Relaxed structures from a DFT study of a vacancy of O in BeO (P63mc)

They can include metastable forms and reference structures, such as a clean host or a free molecule. Learned potentials proposed many of the starting structures, and made any amorphous part.

A periodic cell (Be150O149, charge +2), relaxed in HSE06:
299
Lattice="13.4213 0 0 -6.7107 11.6232 0 0 0 13.0724" pbc="T T T"
Be -0.028 1.494 0.002
Be 2.71 1.494 0.002
Be 5.376 1.548 0.002
Be 10.727 1.548 0.002
Be 8.052 1.55 0.001
Be -1.356 3.867 0.018
Be 4.038 3.867 0.018
Be 6.716 3.868 0.002
Be 9.388 3.868 0.002
Be -2.747 6.204 0.002
Be 5.429 6.204 0.002
Be 8.052 6.201 0.001
Be -4.037 8.529 0.002
Be 1.341 8.539 0.018
Be 6.719 8.529 0.002
Be -1.378 8.575 0.002
Be 4.06 8.575 0.002
Be -5.369 10.838 0.002
Be -2.687 10.848 0.001
Be 5.369 10.848 0.001
Be 0.002 10.857 0.002
Be 2.681 10.857 0.002
Be 1.341 3.473 0.138
Be -0.349 6.4 0.138
Be 3.031 6.4 0.138
O -0.001 1.554 1.642
O 2.683 1.554 1.642
O 5.368 1.55 1.646
O 8.052 1.55 1.646
O 10.736 1.55 1.646
O 1.341 3.872 1.631
O 6.71 3.874 1.646
O 9.394 3.874 1.646
O -2.682 6.197 1.642
O -0.003 6.2 1.631
O 2.685 6.201 1.631
O 5.364 6.197 1.642
O 8.052 6.199 1.644
O -4.027 8.524 1.645
O -1.34 8.522 1.642
O 4.022 8.522 1.642
O 6.709 8.524 1.645
O -5.369 10.849 1.645
O -2.685 10.849 1.644
O -0.001 10.849 1.646
O 2.683 10.849 1.646
O 5.367 10.849 1.644
O -1.343 3.875 1.652
O 4.026 3.875 1.652
O 1.341 8.524 1.652
Be 1.341 0.766 2.187
Be 4.035 0.77 2.185
Be 6.713 0.777 2.183
Be 9.391 0.777 2.183
Be 12.069 0.77 2.185
Be -0.031 3.085 2.211
Be 2.714 3.085 2.211
Be 5.382 3.092 2.186
Be 8.052 3.096 2.183
Be 10.722 3.092 2.186
Be -1.371 5.405 2.211
Be 1.341 5.424 2.177
Be 4.053 5.405 2.211
Be 6.719 5.419 2.185
Be 9.385 5.419 2.185
Be 8.052 7.749 2.183
Be -2.693 7.754 2.187
Be 0.002 7.783 2.211
Be 2.681 7.783 2.211
Be 5.376 7.754 2.187
Be -4.028 10.073 2.183
Be -1.343 10.084 2.185
Be 1.341 10.09 2.186
Be 4.026 10.084 2.185
Be 6.71 10.073 2.183
O 1.341 0.776 3.823
O 4.025 0.776 3.824
O 6.709 0.775 3.825
O 9.394 0.775 3.825
O 12.079 0.776 3.824
O 0 3.101 3.83
O 2.682 3.101 3.83
O 5.368 3.1 3.825
O 8.052 3.1 3.825
O 10.736 3.1 3.825
O -1.341 5.425 3.83
O 1.341 5.424 3.808
O 4.024 5.425 3.83
O 6.709 5.425 3.824
O 9.395 5.425 3.824
O -2.685 7.749 3.823
O 0 7.747 3.83
O 2.683 7.747 3.83
O 5.367 7.749 3.823
O 8.052 7.749 3.824
O -4.027 10.074 3.824
O -1.343 10.073 3.824
O 1.341 10.074 3.825
O 4.025 10.073 3.824
O 6.71 10.074 3.824
Be -0.002 1.54 4.363
Be 2.684 1.54 4.363
Be 5.37 1.548 4.361
Be 10.734 1.548 4.361
Be 8.052 1.55 4.36
Be -1.351 3.87 4.367
Be 1.341 3.873 4.365
Be 4.034 3.87 4.367
Be 6.713 3.874 4.361
Be 9.391 3.874 4.361
Be -2.694 6.203 4.363
Be -0.002 6.2 4.365
Be 2.685 6.2 4.365
Be 5.376 6.203 4.363
Be 8.052 6.201 4.36
Be -4.03 8.526 4.36
Be -1.351 8.529 4.363
Be 1.341 8.534 4.367
Be 4.033 8.529 4.363
Be 6.713 8.526 4.36
Be -5.369 10.845 4.36
Be -2.687 10.848 4.36
Be 5.369 10.848 4.36
Be -0.002 10.852 4.361
Be 2.684 10.852 4.361
O 0 1.549 6.002
O 2.683 1.549 6.002
O 5.368 1.55 6.004
O 10.736 1.55 6.004
O 8.052 1.55 6.004
O -1.345 3.874 6.003
O 1.341 3.882 6.016
O 4.027 3.874 6.003
O 6.71 3.875 6.004
O 9.394 3.875 6.004
O -2.686 6.2 6.002
O 0.005 6.196 6.016
O 2.677 6.196 6.016
O 5.368 6.2 6.002
O 8.052 6.199 6.003
O -4.027 8.524 6.003
O -1.344 8.524 6.002
O 1.341 8.526 6.003
O 4.027 8.524 6.002
O 6.71 8.524 6.003
O -5.369 10.849 6.003
O -2.685 10.848 6.003
O -0.001 10.849 6.004
O 2.684 10.849 6.004
O 5.368 10.848 6.003
Be 1.341 0.77 6.535
Be 4.029 0.772 6.535
Be 6.711 0.776 6.536
Be 9.393 0.776 6.536
Be 12.075 0.772 6.535
Be -0.01 3.091 6.526
Be 2.693 3.091 6.526
Be 5.375 3.096 6.535
Be 8.052 3.098 6.536
Be 10.729 3.096 6.535
Be -1.355 5.421 6.526
Be 1.341 5.424 6.53
Be 4.038 5.421 6.526
Be 6.714 5.423 6.535
Be 9.39 5.423 6.535
Be 8.052 7.75 6.535
Be -2.689 7.751 6.535
Be -0.004 7.762 6.526
Be 2.686 7.762 6.526
Be 5.372 7.751 6.535
Be -4.028 10.073 6.535
Be -1.344 10.078 6.535
Be 1.341 10.082 6.535
Be 4.026 10.078 6.535
Be 6.71 10.073 6.535
O 1.341 0.774 8.184
O 4.027 0.774 8.183
O 6.71 0.775 8.183
O 9.394 0.775 8.183
O 12.077 0.774 8.183
O -0.007 3.092 8.176
O 2.69 3.092 8.176
O 5.368 3.099 8.183
O 8.052 3.1 8.183
O 10.736 3.099 8.183
O -1.353 5.423 8.176
O 4.036 5.423 8.176
O 6.712 5.424 8.183
O 9.392 5.424 8.183
O -2.686 7.749 8.184
O 5.368 7.749 8.184
O 8.052 7.749 8.183
O -0.005 7.759 8.176
O 2.687 7.759 8.176
O -4.028 10.073 8.183
O -1.344 10.075 8.183
O 1.341 10.074 8.183
O 4.026 10.075 8.183
O 6.71 10.073 8.183
O 1.341 5.424 8.265
Be -0.006 1.534 8.709
Be 2.689 1.534 8.709
Be 5.371 1.547 8.712
Be 10.733 1.547 8.712
Be 8.052 1.55 8.712
Be 1.341 3.804 8.661
Be -1.354 3.868 8.706
Be 4.037 3.868 8.706
Be 6.714 3.873 8.712
Be 9.39 3.873 8.712
Be -2.701 6.203 8.709
Be -0.062 6.235 8.661
Be 2.745 6.235 8.661
Be 5.384 6.203 8.709
Be 8.052 6.201 8.71
Be -4.031 8.526 8.711
Be -1.354 8.536 8.709
Be 1.341 8.537 8.706
Be 4.036 8.536 8.709
Be 6.713 8.526 8.711
Be -5.369 10.844 8.711
Be -2.687 10.848 8.71
Be 5.369 10.848 8.71
Be -0.001 10.853 8.712
Be 2.684 10.853 8.712
O 1.341 3.868 10.347
Be 1.341 5.424 10.27
O -0.006 6.202 10.347
O 2.689 6.202 10.347
O -0.001 1.554 10.363
O 2.683 1.554 10.363
O 5.367 1.551 10.362
O 8.052 1.55 10.361
O 10.736 1.551 10.362
O -1.338 3.877 10.364
O 4.021 3.877 10.364
O 6.709 3.874 10.362
O 9.395 3.874 10.362
O -2.682 6.198 10.363
O 5.364 6.198 10.363
O 8.052 6.199 10.36
O -4.026 8.523 10.362
O -1.34 8.522 10.363
O 1.341 8.518 10.364
O 4.022 8.522 10.363
O 6.709 8.523 10.362
O -5.369 10.85 10.362
O -2.685 10.848 10.36
O 0 10.848 10.362
O 2.682 10.848 10.362
O 5.368 10.849 10.36
Be 1.341 0.77 10.885
Be 4.032 0.771 10.884
Be 6.713 0.777 10.89
Be 9.391 0.777 10.89
Be 12.072 0.771 10.884
Be -0.01 3.095 10.876
Be 2.693 3.095 10.876
Be 5.375 3.096 10.89
Be 8.052 3.096 10.89
Be 10.729 3.096 10.89
Be -1.352 5.419 10.876
Be 4.035 5.419 10.876
Be 6.716 5.421 10.884
Be 9.388 5.421 10.884
Be 8.052 7.749 10.89
Be -2.69 7.752 10.885
Be -0.001 7.76 10.876
Be 2.683 7.76 10.876
Be 5.372 7.752 10.885
Be -4.027 10.074 10.89
Be -1.343 10.081 10.884
Be 1.341 10.082 10.89
Be 4.025 10.081 10.884
Be 6.71 10.074 10.89
O 1.341 0.778 12.544
O 4.032 0.772 12.537
O 6.711 0.776 12.539
O 9.393 0.776 12.539
O 12.072 0.772 12.537
O 0.006 3.104 12.541
O 2.677 3.104 12.541
O 5.36 3.104 12.542
O 8.052 3.098 12.539
O 10.744 3.104 12.542
O -1.336 5.428 12.541
O 4.018 5.428 12.541
O 6.716 5.42 12.537
O 9.388 5.42 12.537
O -2.683 7.748 12.544
O -0.001 7.741 12.541
O 2.683 7.741 12.541
O 5.365 7.748 12.544
O 8.052 7.748 12.54
O -4.026 10.074 12.54
O -1.343 10.081 12.537
O 1.341 10.065 12.542
O 4.025 10.081 12.537
O 6.709 10.074 12.54

A periodic cell (Be150O149, charge +1, net moment 1 μB), relaxed in HSE06:
299
Lattice="13.4213 0 0 -6.7107 11.6232 0 0 0 13.0724" pbc="T T T"
Be -0.009 1.525 0.004
Be 2.692 1.525 0.004
Be 5.371 1.549 0.002
Be 8.052 1.55 0.001
Be 10.733 1.549 0.002
Be -1.349 3.871 0.01
Be 4.032 3.871 0.01
Be 6.713 3.872 0.002
Be 9.392 3.872 0.002
Be -2.711 6.204 0.004
Be 5.393 6.204 0.004
Be 8.052 6.2 0.001
Be -4.032 8.526 0.001
Be -1.36 8.543 0.004
Be 1.341 8.531 0.01
Be 4.043 8.543 0.004
Be 6.714 8.526 0.001
Be -5.369 10.843 0.001
Be -2.686 10.848 0.001
Be 5.369 10.848 0.001
Be 0 10.852 0.002
Be 2.683 10.852 0.002
Be 1.341 3.711 0.057
Be -0.142 6.281 0.057
Be 2.825 6.281 0.057
O 5.368 1.55 1.646
O 8.052 1.55 1.647
O 10.736 1.55 1.646
O -0.001 1.551 1.645
O 2.684 1.551 1.645
O -1.343 3.875 1.648
O 1.341 3.872 1.637
O 4.026 3.875 1.648
O 6.71 3.874 1.646
O 9.394 3.874 1.646
O -2.684 6.198 1.645
O -0.003 6.2 1.637
O 2.686 6.2 1.637
O 5.367 6.198 1.645
O 8.052 6.199 1.646
O -4.027 8.524 1.646
O -1.342 8.524 1.645
O 1.341 8.524 1.648
O 4.024 8.524 1.645
O 6.71 8.524 1.646
O -5.369 10.849 1.646
O -2.685 10.849 1.646
O -0.001 10.848 1.646
O 2.683 10.848 1.646
O 5.368 10.849 1.646
Be 1.341 0.77 2.183
Be 4.03 0.772 2.182
Be 6.711 0.776 2.181
Be 9.393 0.776 2.181
Be 12.074 0.772 2.182
Be -0.016 3.091 2.193
Be 2.698 3.091 2.193
Be 5.375 3.096 2.183
Be 8.052 3.098 2.181
Be 10.729 3.096 2.183
Be -1.358 5.416 2.193
Be 1.341 5.424 2.17
Be 4.041 5.416 2.193
Be 6.714 5.422 2.182
Be 9.39 5.422 2.182
Be 8.052 7.749 2.181
Be -2.689 7.751 2.183
Be -0.001 7.766 2.193
Be 2.684 7.766 2.193
Be 5.372 7.751 2.183
Be -4.027 10.073 2.181
Be -1.343 10.079 2.182
Be 1.341 10.082 2.183
Be 4.026 10.079 2.182
Be 6.71 10.073 2.181
O 1.341 0.775 3.825
O 4.025 0.775 3.825
O 6.71 0.775 3.825
O 9.394 0.775 3.825
O 12.079 0.775 3.825
O 0 3.1 3.825
O 2.683 3.1 3.825
O 5.368 3.1 3.825
O 8.052 3.1 3.825
O 10.736 3.1 3.825
O -1.342 5.424 3.825
O 1.341 5.424 3.811
O 4.025 5.424 3.825
O 6.71 5.424 3.825
O 9.394 5.424 3.825
O -2.685 7.749 3.825
O -0.001 7.748 3.825
O 2.683 7.748 3.825
O 5.368 7.749 3.825
O 8.052 7.749 3.825
O -4.027 10.074 3.825
O -1.343 10.073 3.825
O 1.341 10.073 3.825
O 4.026 10.073 3.825
O 6.71 10.074 3.825
Be -0.001 1.546 4.36
Be 2.684 1.546 4.36
Be 5.369 1.549 4.359
Be 8.052 1.55 4.359
Be 10.735 1.549 4.359
Be -1.347 3.872 4.361
Be 1.341 3.874 4.358
Be 4.029 3.872 4.361
Be 6.711 3.874 4.359
Be 9.393 3.874 4.359
Be -2.689 6.201 4.36
Be -0.001 6.2 4.358
Be 2.684 6.2 4.358
Be 5.372 6.201 4.36
Be 8.052 6.2 4.359
Be -4.029 8.525 4.359
Be -1.346 8.526 4.36
Be 1.341 8.528 4.361
Be 4.029 8.526 4.36
Be 6.711 8.525 4.359
Be -5.369 10.847 4.359
Be -2.686 10.848 4.359
Be 5.369 10.848 4.359
Be -0.001 10.85 4.359
Be 2.684 10.85 4.359
O -0.001 1.55 6.004
O 2.683 1.55 6.004
O 5.368 1.55 6.004
O 8.052 1.55 6.004
O 10.736 1.55 6.004
O -1.343 3.874 6.003
O 1.341 3.876 6.003
O 4.026 3.874 6.003
O 6.71 3.875 6.004
O 9.394 3.875 6.004
O -2.685 6.199 6.004
O 0.001 6.198 6.004
O 2.682 6.198 6.004
O 5.368 6.199 6.004
O 8.052 6.199 6.004
O -4.027 8.524 6.004
O -1.343 8.524 6.004
O 1.341 8.524 6.003
O 4.026 8.524 6.004
O 6.71 8.524 6.004
O -5.369 10.849 6.004
O -2.685 10.848 6.004
O -0.001 10.848 6.004
O 2.684 10.848 6.004
O 5.368 10.848 6.004
Be 1.341 0.773 6.536
Be 4.027 0.774 6.536
Be 6.711 0.775 6.536
Be 9.393 0.775 6.536
Be 12.077 0.774 6.536
Be -0.004 3.096 6.53
Be 2.687 3.096 6.53
Be 5.371 3.098 6.535
Be 8.052 3.099 6.536
Be 10.733 3.098 6.535
Be -1.347 5.423 6.53
Be 1.341 5.424 6.528
Be 4.03 5.423 6.53
Be 6.712 5.424 6.536
Be 9.392 5.424 6.536
Be -2.687 7.75 6.536
Be 5.37 7.75 6.536
Be 8.052 7.749 6.536
Be -0.002 7.753 6.53
Be 2.685 7.753 6.53
Be -4.027 10.073 6.536
Be -1.343 10.075 6.536
Be 1.341 10.077 6.535
Be 4.026 10.075 6.536
Be 6.71 10.073 6.536
O 1.341 0.775 8.184
O 4.025 0.775 8.184
O 6.71 0.775 8.183
O 9.394 0.775 8.183
O 12.079 0.775 8.184
O -0.002 3.099 8.181
O 2.684 3.099 8.181
O 5.367 3.1 8.183
O 8.052 3.1 8.183
O 10.737 3.1 8.183
O -1.344 5.424 8.181
O 1.341 5.424 8.192
O 4.027 5.424 8.181
O 6.71 5.424 8.184
O 9.394 5.424 8.184
O -2.685 7.749 8.184
O 5.367 7.749 8.184
O 8.052 7.749 8.183
O -0.001 7.75 8.181
O 2.684 7.75 8.181
O -4.027 10.074 8.183
O -1.343 10.073 8.184
O 1.341 10.073 8.183
O 4.026 10.073 8.184
O 6.71 10.074 8.183
Be -0.002 1.544 8.712
Be 2.685 1.544 8.712
Be 5.369 1.549 8.713
Be 8.052 1.55 8.714
Be 10.735 1.549 8.713
Be -1.347 3.872 8.709
Be 1.341 3.856 8.682
Be 4.03 3.872 8.709
Be 6.712 3.874 8.713
Be 9.393 3.874 8.713
Be -2.69 6.201 8.712
Be -0.016 6.208 8.682
Be 2.699 6.208 8.682
Be 5.373 6.201 8.712
Be 8.052 6.2 8.713
Be -4.029 8.525 8.713
Be -1.347 8.528 8.712
Be 1.341 8.529 8.709
Be 4.03 8.528 8.712
Be 6.711 8.525 8.713
Be -5.369 10.847 8.713
Be -2.686 10.848 8.713
Be 5.369 10.848 8.713
Be -0.001 10.85 8.713
Be 2.684 10.85 8.713
O 8.052 1.55 10.362
O 0 1.554 10.363
O 2.683 1.554 10.363
O 5.367 1.551 10.362
O 10.737 1.551 10.362
O -1.341 3.876 10.363
O 1.341 3.877 10.361
O 4.023 3.876 10.363
O 6.709 3.874 10.362
O 9.395 3.874 10.362
O -2.681 6.198 10.363
O 0.002 6.198 10.361
O 2.681 6.198 10.361
O 5.364 6.198 10.363
O 8.052 6.199 10.361
O -4.026 8.523 10.362
O -1.34 8.521 10.363
O 1.341 8.521 10.363
O 4.023 8.521 10.363
O 6.709 8.523 10.362
O -5.369 10.85 10.362
O -2.685 10.848 10.361
O 0 10.848 10.362
O 2.683 10.848 10.362
O 5.368 10.848 10.361
Be 1.341 5.424 10.657
Be 1.341 0.772 10.891
Be 4.028 0.773 10.89
Be 6.711 0.776 10.892
Be 9.393 0.776 10.892
Be 12.076 0.773 10.89
Be -0.01 3.096 10.886
Be 2.692 3.096 10.886
Be 5.372 3.097 10.892
Be 8.052 3.098 10.892
Be 10.732 3.097 10.892
Be -1.351 5.419 10.886
Be 4.034 5.419 10.886
Be 6.713 5.423 10.89
Be 9.391 5.423 10.89
Be 8.052 7.749 10.892
Be -2.688 7.75 10.891
Be 0 7.759 10.886
Be 2.683 7.759 10.886
Be 5.37 7.75 10.891
Be -4.027 10.073 10.892
Be -1.343 10.077 10.89
Be 1.341 10.079 10.892
Be 4.026 10.077 10.89
Be 6.71 10.073 10.892
O 1.341 0.776 12.542
O 4.027 0.775 12.539
O 6.71 0.775 12.54
O 9.394 0.775 12.54
O 12.077 0.775 12.539
O 0.004 3.105 12.541
O 2.678 3.105 12.541
O 5.363 3.102 12.541
O 8.052 3.099 12.54
O 10.741 3.102 12.541
O -1.336 5.426 12.541
O 4.019 5.426 12.541
O 6.71 5.423 12.539
O 9.394 5.423 12.539
O -2.684 7.748 12.542
O 0.001 7.742 12.541
O 2.682 7.742 12.541
O 5.367 7.748 12.542
O 8.052 7.748 12.54
O -4.027 10.074 12.54
O -1.342 10.074 12.539
O 1.341 10.068 12.541
O 4.025 10.075 12.539
O 6.71 10.074 12.54

A periodic cell (Be150O149), relaxed in HSE06:
299
Lattice="13.4213 0 0 -6.7107 11.6232 0 0 0 13.0724" pbc="T T T"
Be 8.052 1.55 0
Be 0.003 1.554 0.001
Be 2.68 1.554 0.001
Be 5.367 1.551 0
Be 10.737 1.551 0
Be -1.338 3.877 0
Be 4.021 3.877 0
Be 6.709 3.875 0
Be 9.395 3.875 0
Be -2.68 6.2 0.001
Be 5.363 6.2 0.001
Be 8.052 6.199 0
Be -4.027 8.524 0
Be -1.341 8.519 0.001
Be 1.341 8.519 0
Be 4.024 8.519 0.001
Be 6.709 8.524 0
Be -5.369 10.849 0
Be -2.685 10.849 0
Be 0 10.847 0
Be 2.683 10.847 0
Be 5.368 10.849 0
O 8.052 1.55 1.647
O 0 1.551 1.646
O 2.683 1.551 1.646
O 5.368 1.55 1.647
O 10.736 1.55 1.647
O -1.343 3.874 1.646
O 1.341 3.878 1.635
O 4.026 3.874 1.646
O 6.71 3.875 1.647
O 9.394 3.875 1.647
O -2.684 6.199 1.646
O 0.002 6.198 1.635
O 2.681 6.198 1.635
O 5.367 6.199 1.646
O 8.052 6.199 1.646
O -4.027 8.524 1.647
O -1.342 8.523 1.646
O 1.341 8.524 1.646
O 4.025 8.523 1.646
O 6.71 8.524 1.647
O -5.369 10.849 1.647
O -2.685 10.849 1.646
O -0.001 10.848 1.647
O 2.683 10.848 1.647
O 5.368 10.849 1.646
Be 1.341 0.776 2.179
Be 4.025 0.775 2.178
Be 6.71 0.775 2.179
Be 9.394 0.775 2.179
Be 12.079 0.775 2.178
Be 0 3.101 2.174
Be 2.683 3.101 2.174
Be 5.368 3.1 2.179
Be 8.052 3.1 2.179
Be 10.736 3.1 2.179
Be -1.341 5.424 2.174
Be 1.341 5.424 2.16
Be 4.024 5.424 2.174
Be 6.709 5.424 2.178
Be 9.395 5.424 2.178
Be -2.684 7.749 2.179
Be 0 7.748 2.174
Be 2.682 7.748 2.174
Be 5.367 7.749 2.179
Be 8.052 7.749 2.179
Be -4.027 10.074 2.179
Be -1.343 10.073 2.178
Be 1.341 10.073 2.179
Be 4.025 10.073 2.178
Be 6.71 10.074 2.179
O 1.341 0.775 3.825
O 4.025 0.775 3.825
O 6.71 0.775 3.825
O 9.394 0.775 3.825
O 12.079 0.775 3.825
O 0 3.1 3.822
O 2.682 3.1 3.822
O 5.367 3.1 3.825
O 8.052 3.1 3.825
O 10.737 3.1 3.825
O -1.342 5.425 3.822
O 1.341 5.424 3.818
O 4.024 5.425 3.822
O 6.709 5.424 3.825
O 9.394 5.424 3.825
O -2.685 7.749 3.825
O -0.001 7.748 3.822
O 2.683 7.748 3.822
O 5.368 7.749 3.825
O 8.052 7.749 3.825
O -4.027 10.074 3.825
O -1.343 10.073 3.825
O 1.341 10.073 3.825
O 4.026 10.073 3.825
O 6.71 10.074 3.825
Be 8.052 1.55 4.357
Be 0 1.551 4.356
Be 2.683 1.551 4.356
Be 5.367 1.55 4.357
Be 10.736 1.55 4.357
Be -1.342 3.875 4.355
Be 1.341 3.877 4.354
Be 4.025 3.875 4.355
Be 6.71 3.875 4.357
Be 9.394 3.875 4.357
Be -2.684 6.199 4.356
Be 0.001 6.198 4.354
Be 2.682 6.198 4.354
Be 5.367 6.199 4.356
Be 8.052 6.199 4.357
Be -4.027 8.524 4.358
Be -1.342 8.523 4.356
Be 1.341 8.523 4.355
Be 4.025 8.523 4.356
Be 6.71 8.524 4.358
Be -5.369 10.849 4.358
Be -2.685 10.848 4.357
Be -0.001 10.848 4.357
Be 2.683 10.848 4.357
Be 5.368 10.849 4.357
O 8.052 1.55 6.004
O -0.001 1.551 6.004
O 2.683 1.551 6.004
O 5.368 1.55 6.004
O 10.736 1.55 6.004
O -1.342 3.875 6.004
O 1.341 3.875 6.002
O 4.025 3.875 6.004
O 6.71 3.875 6.004
O 9.394 3.875 6.004
O -2.684 6.199 6.004
O 0 6.199 6.002
O 2.683 6.199 6.002
O 5.367 6.199 6.004
O 8.052 6.199 6.004
O -4.027 8.524 6.004
O -1.342 8.523 6.004
O 1.341 8.523 6.004
O 4.025 8.523 6.004
O 6.71 8.524 6.004
O -5.369 10.849 6.004
O -2.685 10.849 6.004
O -0.001 10.848 6.004
O 2.683 10.848 6.004
O 5.368 10.849 6.004
Be 1.341 0.776 6.536
Be 4.025 0.775 6.536
Be 6.71 0.775 6.536
Be 9.394 0.775 6.536
Be 12.079 0.775 6.536
Be 0 3.101 6.536
Be 2.683 3.101 6.536
Be 5.367 3.1 6.536
Be 8.052 3.1 6.536
Be 10.737 3.1 6.536
Be -1.342 5.425 6.536
Be 1.341 5.424 6.535
Be 4.024 5.425 6.536
Be 6.709 5.424 6.536
Be 9.395 5.424 6.536
Be -2.684 7.749 6.536
Be 0 7.748 6.536
Be 2.683 7.748 6.536
Be 5.367 7.749 6.536
Be 8.052 7.749 6.537
Be -4.027 10.074 6.537
Be -1.343 10.073 6.536
Be 1.341 10.073 6.536
Be 4.025 10.073 6.536
Be 6.71 10.074 6.537
O 1.341 0.776 8.184
O 4.025 0.776 8.183
O 6.71 0.775 8.183
O 9.394 0.775 8.183
O 12.079 0.776 8.183
O 0.001 3.101 8.185
O 2.682 3.101 8.185
O 5.367 3.1 8.183
O 8.052 3.1 8.183
O 10.737 3.1 8.183
O -1.341 5.425 8.185
O 1.341 5.424 8.183
O 4.023 5.425 8.185
O 6.709 5.425 8.183
O 9.395 5.425 8.183
O -2.684 7.749 8.184
O 0 7.747 8.185
O 2.683 7.747 8.185
O 5.367 7.749 8.184
O 8.052 7.749 8.183
O -4.027 10.074 8.183
O -1.343 10.073 8.183
O 1.341 10.073 8.183
O 4.025 10.073 8.183
O 6.71 10.074 8.183
Be 8.052 1.55 8.715
Be 0 1.551 8.716
Be 2.683 1.551 8.716
Be 5.368 1.55 8.715
Be 10.736 1.55 8.715
Be -1.343 3.875 8.716
Be 1.341 3.879 8.718
Be 4.025 3.875 8.716
Be 6.71 3.875 8.715
Be 9.394 3.875 8.715
Be -2.684 6.199 8.716
Be 0.003 6.197 8.718
Be 2.68 6.197 8.718
Be 5.366 6.199 8.716
Be 8.052 6.199 8.715
Be -4.027 8.524 8.715
Be -1.342 8.523 8.716
Be 1.341 8.523 8.716
Be 4.025 8.523 8.716
Be 6.71 8.524 8.715
Be -5.369 10.849 8.715
Be -2.685 10.849 8.715
Be -0.001 10.848 8.715
Be 2.683 10.848 8.715
Be 5.368 10.849 8.715
O 8.052 1.55 10.362
O 0 1.553 10.363
O 2.683 1.553 10.363
O 5.368 1.55 10.362
O 10.736 1.55 10.362
O -1.343 3.875 10.362
O 1.341 3.883 10.373
O 4.026 3.875 10.362
O 6.71 3.875 10.362
O 9.394 3.875 10.362
O -2.682 6.198 10.363
O 0.006 6.195 10.373
O 2.676 6.195 10.373
O 5.365 6.198 10.363
O 8.052 6.199 10.362
O -4.026 8.523 10.362
O -1.34 8.522 10.363
O 1.341 8.524 10.362
O 4.023 8.522 10.363
O 6.709 8.523 10.362
O -5.369 10.849 10.362
O -2.685 10.849 10.362
O -0.001 10.848 10.362
O 2.683 10.848 10.362
O 5.367 10.849 10.362
Be 1.341 0.777 10.894
Be 4.025 0.776 10.894
Be 6.71 0.775 10.894
Be 9.394 0.775 10.894
Be 12.079 0.776 10.894
Be 0 3.105 10.897
Be 2.683 3.105 10.897
Be 5.367 3.1 10.894
Be 8.052 3.1 10.894
Be 10.737 3.1 10.894
Be -1.338 5.422 10.897
Be 1.341 5.424 10.934
Be 4.021 5.422 10.897
Be 6.708 5.424 10.894
Be 9.396 5.424 10.894
Be -2.683 7.748 10.894
Be 0.003 7.746 10.897
Be 2.679 7.746 10.897
Be 5.366 7.748 10.894
Be 8.052 7.749 10.894
Be -4.027 10.074 10.894
Be -1.342 10.072 10.894
Be 1.341 10.073 10.894
Be 4.025 10.072 10.894
Be 6.71 10.074 10.894
O 1.341 0.777 12.54
O 4.024 0.777 12.541
O 6.709 0.775 12.54
O 9.395 0.775 12.54
O 12.08 0.777 12.541
O 0.004 3.109 12.541
O 2.679 3.109 12.541
O 5.366 3.101 12.541
O 8.052 3.1 12.54
O 10.738 3.101 12.541
O -1.332 5.424 12.541
O 4.015 5.424 12.541
O 6.707 5.425 12.541
O 9.397 5.425 12.541
O -2.684 7.748 12.54
O 0.005 7.74 12.541
O 2.678 7.74 12.541
O 5.366 7.748 12.54
O 8.052 7.749 12.54
O -4.027 10.074 12.54
O -1.342 10.071 12.541
O 1.341 10.071 12.541
O 4.025 10.071 12.541
O 6.71 10.074 12.54
Be 1.341 3.913 13.056
Be 0.032 6.18 13.056
Be 2.651 6.18 13.056
